Relaxed surfaces of PtTi5O12 (F222)

Miller indices refer to the conventional cell with roughly a = 5.4 Å, b = 16.2 Å, c = 9.7 Å. A slab's termination, or an adsorbate's site, needn't be the most stable one. Unless it was free, the lattice is the bulk crystal's, which may come from another functional.

A (131) slab with H2O added as an adsorbate (2 H, 73 O, 6 Pt and 30 Ti atoms), relaxed in r2SCAN+U with the first 36 atoms held:
111
Lattice="-10.9373 0 0 -4.017 -10.7599 0 0 0 24.2231" pbc="T T F"
O -9.065 -8.864 6.089
O -3.597 -8.864 6.089
O -7.736 -5.354 6.114
O -2.268 -5.354 6.114
O -6.391 -1.622 6.112
O -0.923 -1.622 6.112
O -11.756 -9.895 6.703
O -6.287 -9.895 6.703
O -10.414 -6.387 6.78
O -4.945 -6.387 6.78
O -9.055 -2.675 6.834
O -3.587 -2.675 6.834
Ti -10.586 -8.319 6.895
Ti -5.118 -8.319 6.895
Pt -9.437 -4.647 6.89
Pt -3.969 -4.647 6.89
Ti -7.93 -1.075 6.909
Ti -2.461 -1.075 6.909
O -11.184 -3.959 7.414
O -5.716 -3.959 7.414
O -12.423 -7.65 7.514
O -6.954 -7.651 7.514
Ti -12.169 -5.739 7.518
Ti -6.7 -5.74 7.519
O -9.758 -0.402 7.498
O -4.289 -0.402 7.498
Ti -13.443 -9.24 7.553
Ti -7.974 -9.241 7.553
Ti -10.772 -2.004 7.56
Ti -5.303 -2.004 7.56
O -9.729 -8.624 8.437
O -4.26 -8.625 8.437
O -8.323 -5.065 8.399
O -2.853 -5.064 8.398
O -7.094 -1.359 8.445
O -1.625 -1.359 8.445
O -10.426 -2.227 9.541
O -4.951 -2.243 9.542
O -13.109 -9.384 9.564
O -7.641 -9.383 9.578
O -11.781 -5.791 9.552
O -6.298 -5.795 9.599
Ti -9.307 -8.737 10.409
Ti -3.846 -8.738 10.399
Ti -7.902 -5.197 10.446
Ti -2.474 -5.185 10.429
Pt -6.659 -1.591 10.393
Pt -1.198 -1.585 10.391
O -10.317 -10.388 10.483
O -4.868 -10.381 10.475
O -8.989 -6.833 10.465
O -3.525 -6.84 10.499
O -7.668 -3.298 10.482
O -2.213 -3.293 10.474
O -11.069 -8.105 11.019
O -9.721 -4.52 11.013
Ti -12.089 -9.749 11.071
Ti -6.631 -9.748 11.097
O -5.595 -8.109 11.057
Ti -10.737 -6.157 11.063
O -4.25 -4.531 11.054
Ti -9.467 -2.62 11.132
Ti -4.004 -2.616 11.141
O -8.413 -0.929 11.075
O -2.956 -0.928 11.082
Ti -5.269 -6.176 11.173
O -13.795 -9.186 11.944
O -12.376 -5.53 11.946
O -8.322 -9.122 11.974
O -6.927 -5.562 12.002
O -11.06 -1.991 12.031
O -5.602 -2.01 12.041
O -10.252 -6.339 13.017
O -6.164 -9.966 13.074
O -11.614 -9.946 13.07
O -4.797 -6.349 13.124
O -8.978 -2.781 13.067
O -3.518 -2.774 13.076
Pt -13.348 -9.318 13.933
O -12.945 -7.355 13.88
Pt -7.873 -9.318 13.988
Ti -11.967 -5.746 13.965
O -7.469 -7.358 14.081
Ti -6.437 -5.743 14.066
O -11.683 -3.806 14.06
O -6.208 -3.807 14.128
Ti -10.66 -2.156 14.078
Ti -5.195 -2.147 14.102
O -10.34 -0.274 14.175
O -4.913 -0.252 14.155
Ti -9.351 -6.676 14.532
Ti -10.797 -10.283 14.646
Ti -5.322 -10.306 14.639
Ti -8.053 -3.142 14.559
Ti -2.571 -3.133 14.554
O -4.128 -8.688 14.749
Ti -3.843 -6.713 14.721
O -8.243 -5.101 14.745
O -9.58 -8.662 14.803
O -2.74 -5.097 14.763
O -6.955 -1.483 14.788
O -1.468 -1.51 14.78
O -10.87 -6.187 15.412
O -5.355 -6.135 15.511
O -9.536 -2.635 15.469
O -4.055 -2.607 15.473
O -6.742 -9.725 15.607
O -12.234 -9.609 15.6
H -13.207 -8.11 16.47
O -2.716 -7.244 16.577
H -12.928 -6.626 16.734

A (131) slab with H2O added as an adsorbate (2 H, 73 O, 6 Pt and 30 Ti atoms), relaxed in r2SCAN+U with the first 36 atoms held:
111
Lattice="-10.9373 0 0 -4.017 -10.7599 0 0 0 24.2231" pbc="T T F"
O -12.359 -9.663 6.089
O -6.891 -9.663 6.089
O -10.964 -6.07 6.245
O -5.496 -6.07 6.245
O -9.691 -2.564 6.227
O -4.223 -2.564 6.227
O -9.698 -8.625 6.862
O -4.229 -8.625 6.862
O -8.348 -5.051 6.906
O -2.88 -5.051 6.906
O -7.055 -1.457 6.869
O -1.587 -1.457 6.869
Ti -10.904 -10.25 6.982
Ti -5.435 -10.249 6.982
Ti -9.477 -6.642 7.067
Ti -4.009 -6.641 7.067
Ti -8.179 -3.084 7.06
Ti -2.71 -3.084 7.06
O -13.065 -7.309 7.631
O -7.597 -7.308 7.632
O -11.82 -3.755 7.628
O -6.351 -3.755 7.628
O -10.481 -0.221 7.568
O -5.013 -0.221 7.568
Pt -13.475 -9.267 7.737
Pt -8.007 -9.266 7.737
Ti -12.092 -5.673 7.705
Ti -6.623 -5.673 7.705
Ti -10.804 -2.094 7.662
Ti -5.335 -2.094 7.662
O -11.726 -9.915 8.57
O -6.257 -9.915 8.57
O -10.362 -6.329 8.603
O -4.893 -6.329 8.604
O -9.063 -2.736 8.587
O -3.594 -2.736 8.587
O -13.873 -9.083 9.714
O -12.487 -5.549 9.704
O -7.019 -5.547 9.721
O -11.141 -1.982 9.651
O -5.676 -1.978 9.655
O -8.412 -9.085 9.751
Ti -9.526 -2.599 10.523
Ti -4.068 -2.593 10.531
Ti -12.162 -9.72 10.571
Ti -6.733 -9.713 10.58
O -5.688 -8.081 10.636
Ti -10.811 -6.148 10.569
Ti -5.356 -6.148 10.585
O -9.79 -4.506 10.637
O -4.338 -4.498 10.635
O -8.489 -0.905 10.585
O -3.037 -0.895 10.586
O -11.151 -8.079 10.666
O -10.404 -10.359 11.195
O -4.939 -10.362 11.165
Ti -3.93 -8.73 11.238
O -3.616 -6.803 11.223
Ti -2.545 -5.17 11.223
O -7.745 -3.275 11.202
O -2.284 -3.272 11.179
Ti -9.387 -8.716 11.342
O -9.089 -6.803 11.254
Ti -7.996 -5.175 11.259
Pt -6.733 -1.566 11.283
Pt -1.275 -1.562 11.264
O -13.21 -9.383 12.085
O -7.721 -9.356 12.134
O -6.385 -5.769 12.125
O -11.859 -5.729 12.096
O -10.514 -2.218 12.132
O -5.033 -2.216 12.159
O -4.367 -8.609 13.2
O -7.198 -1.337 13.184
O -1.745 -1.323 13.17
O -9.828 -8.611 13.298
O -8.37 -5.008 13.308
O -2.921 -4.972 13.283
Ti -13.567 -9.185 14.106
O -12.538 -7.608 14.057
Ti -10.905 -1.95 14.134
Ti -8.154 -9.181 14.213
O -7.095 -7.6 14.236
Ti -12.304 -5.705 14.154
Ti -5.425 -1.976 14.169
O -9.898 -0.353 14.162
O -4.433 -0.358 14.233
Ti -6.862 -5.689 14.283
O -11.314 -3.918 14.298
O -5.816 -3.939 14.34
Ti -5.239 -8.293 14.72
Ti -8.064 -1.029 14.702
Ti -2.593 -1.025 14.703
O -10.524 -6.328 14.84
Pt -9.567 -4.587 14.765
Pt -4.07 -4.636 14.797
O -9.188 -2.617 14.834
O -3.698 -2.643 14.843
O -11.897 -9.866 14.948
O -6.393 -9.863 14.947
Ti -10.742 -8.25 14.886
O -5.06 -6.359 14.905
O -1.073 -1.569 15.548
O -3.696 -8.782 15.575
O -2.374 -5.407 15.608
O -6.557 -1.583 15.562
O -9.206 -8.816 15.669
O -7.896 -5.282 15.659
H -12.354 -6.938 16.702
O -11.872 -7.78 16.786
H -12.572 -8.435 16.912

A (131) slab with H2O added as an adsorbate (2 H, 73 O, 6 Pt and 30 Ti atoms), relaxed in r2SCAN+U with the first 36 atoms held:
111
Lattice="-10.9373 0 0 -4.017 -10.7599 0 0 0 24.2231" pbc="T T F"
O -12.359 -9.663 6.089
O -6.891 -9.663 6.089
O -10.964 -6.07 6.245
O -5.496 -6.07 6.245
O -9.691 -2.564 6.227
O -4.223 -2.564 6.227
O -9.698 -8.625 6.862
O -4.229 -8.625 6.862
O -8.348 -5.051 6.906
O -2.88 -5.051 6.906
O -7.055 -1.457 6.869
O -1.587 -1.457 6.869
Ti -10.904 -10.25 6.982
Ti -5.435 -10.249 6.982
Ti -9.477 -6.642 7.067
Ti -4.009 -6.641 7.067
Ti -8.179 -3.084 7.06
Ti -2.71 -3.084 7.06
O -13.065 -7.309 7.631
O -7.597 -7.308 7.632
O -11.82 -3.755 7.628
O -6.351 -3.755 7.628
O -10.481 -0.221 7.568
O -5.013 -0.221 7.568
Pt -13.475 -9.267 7.737
Pt -8.007 -9.266 7.737
Ti -12.092 -5.673 7.705
Ti -6.623 -5.673 7.705
Ti -10.804 -2.094 7.662
Ti -5.335 -2.094 7.662
O -11.726 -9.915 8.57
O -6.257 -9.915 8.57
O -10.362 -6.329 8.603
O -4.893 -6.329 8.604
O -9.063 -2.736 8.587
O -3.594 -2.736 8.587
O -11.145 -1.988 9.642
O -13.868 -9.097 9.721
O -8.406 -9.083 9.73
O -12.483 -5.529 9.698
O -5.678 -1.982 9.662
O -7.029 -5.543 9.753
Ti -9.517 -2.611 10.506
Ti -4.069 -2.595 10.535
Ti -12.167 -9.729 10.58
Ti -6.706 -9.711 10.587
O -11.134 -8.09 10.631
O -5.692 -8.073 10.648
Ti -10.809 -6.149 10.563
Ti -5.394 -6.134 10.585
O -4.345 -4.498 10.642
O -8.478 -0.905 10.577
O -3.045 -0.899 10.586
O -9.811 -4.501 10.664
O -10.396 -10.367 11.193
O -4.939 -10.354 11.157
Ti -3.909 -8.702 11.248
O -3.614 -6.807 11.184
Ti -2.553 -5.176 11.214
O -7.755 -3.278 11.226
O -2.286 -3.274 11.209
Ti -9.38 -8.722 11.274
O -9.09 -6.802 11.253
Pt -6.734 -1.571 11.291
Pt -1.275 -1.553 11.252
Ti -8.009 -5.174 11.355
O -13.192 -9.358 12.101
O -7.715 -9.353 12.124
O -11.891 -5.814 12.085
O -10.489 -2.15 12.095
O -6.391 -5.761 12.159
O -5.037 -2.222 12.167
O -9.817 -8.611 13.237
O -4.351 -8.582 13.206
O -7.203 -1.342 13.198
O -1.731 -1.305 13.161
O -2.967 -5.108 13.28
O -8.465 -5.014 13.374
O -11.249 -3.945 14.041
Ti -12.275 -5.69 14.128
Ti -10.878 -2.021 14.064
Ti -13.593 -9.205 14.161
Ti -8.116 -9.195 14.201
O -12.549 -7.607 14.174
Ti -5.42 -1.964 14.169
O -9.886 -0.371 14.169
O -4.407 -0.366 14.221
O -7.109 -7.584 14.256
Ti -6.914 -5.657 14.329
O -5.821 -3.938 14.366
Ti -10.723 -8.282 14.739
Ti -5.242 -8.244 14.714
Ti -8.062 -1.025 14.722
Ti -2.553 -1.029 14.705
Pt -4.054 -4.603 14.793
O -3.687 -2.629 14.838
O -6.383 -9.864 14.94
O -10.545 -6.361 14.921
O -5.062 -6.334 14.906
Pt -9.588 -4.602 14.948
O -9.201 -2.619 14.912
O -11.883 -9.865 14.958
O -1.052 -1.685 15.534
O -9.224 -8.834 15.619
O -3.747 -8.816 15.586
O -2.278 -5.207 15.595
O -6.542 -1.572 15.569
O -7.886 -5.286 15.764
H -11.63 -4.584 16.504
H -10.926 -3.233 16.643
O -10.737 -4.192 16.673

A (131) slab (72 O, 6 Pt and 30 Ti atoms), relaxed in r2SCAN+U with the first 36 atoms held:
108
Lattice="-10.9373 0 0 -4.017 -10.7599 0 0 0 24.2231" pbc="T T F"
O -12.359 -9.663 6.089
O -6.891 -9.663 6.089
O -10.964 -6.07 6.245
O -5.496 -6.07 6.245
O -9.691 -2.564 6.227
O -4.223 -2.564 6.227
O -9.698 -8.625 6.862
O -4.229 -8.625 6.862
O -8.348 -5.051 6.906
O -2.88 -5.051 6.906
O -7.055 -1.457 6.869
O -1.587 -1.457 6.869
Ti -10.904 -10.25 6.982
Ti -5.435 -10.249 6.982
Ti -9.477 -6.642 7.067
Ti -4.009 -6.641 7.067
Ti -8.179 -3.084 7.06
Ti -2.71 -3.084 7.06
O -13.065 -7.309 7.631
O -7.597 -7.308 7.632
O -11.82 -3.755 7.628
O -6.351 -3.755 7.628
O -10.481 -0.221 7.568
O -5.013 -0.221 7.568
Pt -13.475 -9.267 7.737
Pt -8.007 -9.266 7.737
Ti -12.092 -5.673 7.705
Ti -6.623 -5.673 7.705
Ti -10.804 -2.094 7.662
Ti -5.335 -2.094 7.662
O -11.726 -9.915 8.57
O -6.257 -9.915 8.57
O -10.362 -6.329 8.603
O -4.893 -6.329 8.604
O -9.063 -2.736 8.587
O -3.594 -2.736 8.587
O -13.877 -9.088 9.722
O -8.408 -9.089 9.723
O -12.487 -5.539 9.715
O -7.018 -5.539 9.715
O -11.148 -1.983 9.654
O -5.68 -1.982 9.654
Ti -9.539 -2.598 10.528
Ti -4.071 -2.598 10.528
Ti -12.177 -9.718 10.584
Ti -6.708 -9.717 10.584
O -11.154 -8.079 10.642
O -5.686 -8.079 10.642
Ti -10.826 -6.141 10.583
Ti -5.357 -6.14 10.583
O -9.807 -4.499 10.644
O -4.339 -4.499 10.644
O -8.507 -0.898 10.587
O -3.038 -0.898 10.587
O -10.409 -10.36 11.177
O -4.94 -10.36 11.177
O -9.086 -6.802 11.22
O -3.617 -6.802 11.22
Ti -8.003 -5.173 11.249
Ti -2.535 -5.173 11.249
O -7.758 -3.273 11.205
O -2.29 -3.273 11.204
Ti -9.386 -8.715 11.256
Ti -3.917 -8.715 11.256
Pt -6.747 -1.563 11.272
Pt -1.278 -1.563 11.272
O -13.2 -9.351 12.111
O -7.731 -9.351 12.111
O -11.868 -5.76 12.119
O -6.401 -5.76 12.119
O -10.519 -2.213 12.148
O -5.05 -2.213 12.148
O -9.843 -8.59 13.213
O -4.374 -8.591 13.213
O -7.225 -1.32 13.173
O -1.756 -1.319 13.173
O -8.418 -5.029 13.3
O -2.948 -5.028 13.299
Ti -10.927 -1.95 14.147
Ti -5.458 -1.95 14.147
Ti -13.621 -9.181 14.18
Ti -8.152 -9.181 14.18
O -12.598 -7.585 14.213
O -7.13 -7.585 14.214
O -9.927 -0.345 14.198
O -4.459 -0.345 14.198
Ti -12.365 -5.672 14.274
Ti -6.897 -5.672 14.273
O -11.346 -3.911 14.323
O -5.878 -3.911 14.323
Ti -10.749 -8.26 14.714
Ti -5.28 -8.259 14.713
Ti -8.087 -1.018 14.698
Ti -2.618 -1.018 14.697
Pt -9.596 -4.594 14.771
Pt -4.127 -4.594 14.769
O -9.205 -2.62 14.821
O -3.736 -2.62 14.82
O -6.433 -9.85 14.927
O -11.902 -9.85 14.928
O -10.562 -6.336 14.879
O -5.093 -6.336 14.877
O -9.256 -8.806 15.598
O -3.787 -8.806 15.598
O -6.578 -1.561 15.552
O -1.109 -1.561 15.551
O -7.922 -5.281 15.658
O -2.454 -5.281 15.658
